Relaxed structures: SrCoO6Br

A uniaxial stress strained SrCoO6Br along [0001]. Positive strain is tensile. Indices refer to the conventional cell of the ordered crystal (P312). The atoms and the rest of the lattice relaxed, so that the only stress is the imposed one.

SrCoO6Br (P312), relaxed in r2SCAN:
{"group": "P312", "cell": {"a": 4.874, "c": 5.44}, "sites": [["Br", "1f", "2/3", "1/3", 0.5], ["Co", "1d", "1/3", "2/3", 0.5], ["O", "6l", 0.3799, 0.0085, 0.689], ["Sr", "1a", 0, 0, 0]]}

SrCoO6Br (P312), -1% uniaxial strain along [0001], relaxed in r2SCAN:
{"group": "P312", "cell": {"a": 4.882, "c": 5.386}, "sites": [["Br", "1f", "2/3", "1/3", 0.5], ["Co", "1d", "1/3", "2/3", 0.5], ["O", "6l", 0.3808, 0.0087, 0.6905], ["Sr", "1a", 0, 0, 0]]}

SrCoO6Br (P312), -1% uniaxial strain along [0001], relaxed in PBEsol:
{"group": "P312", "cell": {"a": 4.9, "c": 5.341}, "sites": [["Br", "1f", "2/3", "1/3", 0.5], ["Co", "1d", "1/3", "2/3", 0.5], ["O", "6l", 0.3767, 0.0009, 0.6932], ["Sr", "1a", 0, 0, 0]]}

SrCoO6Br (P312), -0.5% uniaxial strain along [0001], relaxed in r2SCAN:
{"group": "P312", "cell": {"a": 4.878, "c": 5.413}, "sites": [["Br", "1f", "2/3", "1/3", 0.5], ["Co", "1d", "1/3", "2/3", 0.5], ["O", "6l", 0.3803, 0.0086, 0.6897], ["Sr", "1a", 0, 0, 0]]}

SrCoO6Br (P312), -0.5% uniaxial strain along [0001], relaxed in PBEsol:
{"group": "P312", "cell": {"a": 4.895, "c": 5.368}, "sites": [["Br", "1f", "2/3", "1/3", 0.5], ["Co", "1d", "1/3", "2/3", 0.5], ["O", "6l", 0.3763, 0.0009, 0.6924], ["Sr", "1a", 0, 0, 0]]}

SrCoO6Br (P312), +0.5% uniaxial strain along [0001], relaxed in r2SCAN:
{"group": "P312", "cell": {"a": 4.87, "c": 5.468}, "sites": [["Br", "1f", "2/3", "1/3", 0.5], ["Co", "1d", "1/3", "2/3", 0.5], ["O", "6l", 0.3795, 0.0084, 0.6882], ["Sr", "1a", 0, 0, 0]]}

SrCoO6Br (P312), +0.5% uniaxial strain along [0001], relaxed in PBEsol:
{"group": "P312", "cell": {"a": 4.887, "c": 5.422}, "sites": [["Br", "1f", "2/3", "1/3", 0.5], ["Co", "1d", "1/3", "2/3", 0.5], ["O", "6l", 0.3756, 0.0008, 0.6908], ["Sr", "1a", 0, 0, 0]]}

SrCoO6Br (P312), +1% uniaxial strain along [0001], relaxed in r2SCAN:
{"group": "P312", "cell": {"a": 4.866, "c": 5.495}, "sites": [["Br", "1f", "2/3", "1/3", 0.5], ["Co", "1d", "1/3", "2/3", 0.5], ["O", "6l", 0.3791, 0.0084, 0.6874], ["Sr", "1a", 0, 0, 0]]}

SrCoO6Br (P312), +1% uniaxial strain along [0001], relaxed in PBEsol:
{"group": "P312", "cell": {"a": 4.883, "c": 5.449}, "sites": [["Br", "1f", "2/3", "1/3", 0.5], ["Co", "1d", "1/3", "2/3", 0.5], ["O", "6l", 0.3752, 0.0008, 0.69], ["Sr", "1a", 0, 0, 0]]}

SrCoO6Br (P312), +1% uniaxial strain along [0001], other dimensions held, relaxed in r2SCAN:
{"group": "P312", "cell": {"a": 4.874, "c": 5.495}, "sites": [["Br", "1f", "2/3", "1/3", 0.5], ["Co", "1d", "1/3", "2/3", 0.5], ["O", "6l", 0.3794, 0.0083, 0.6874], ["Sr", "1a", 0, 0, 0]]}

SrCoO6Br (P312), +1% uniaxial strain along [0001], other dimensions held, relaxed in PBEsol:
{"group": "P312", "cell": {"a": 4.891, "c": 5.449}, "sites": [["Br", "1f", "2/3", "1/3", 0.5], ["Co", "1d", "1/3", "2/3", 0.5], ["O", "6l", 0.3753, 0.0006, 0.69], ["Sr", "1a", 0, 0, 0]]}
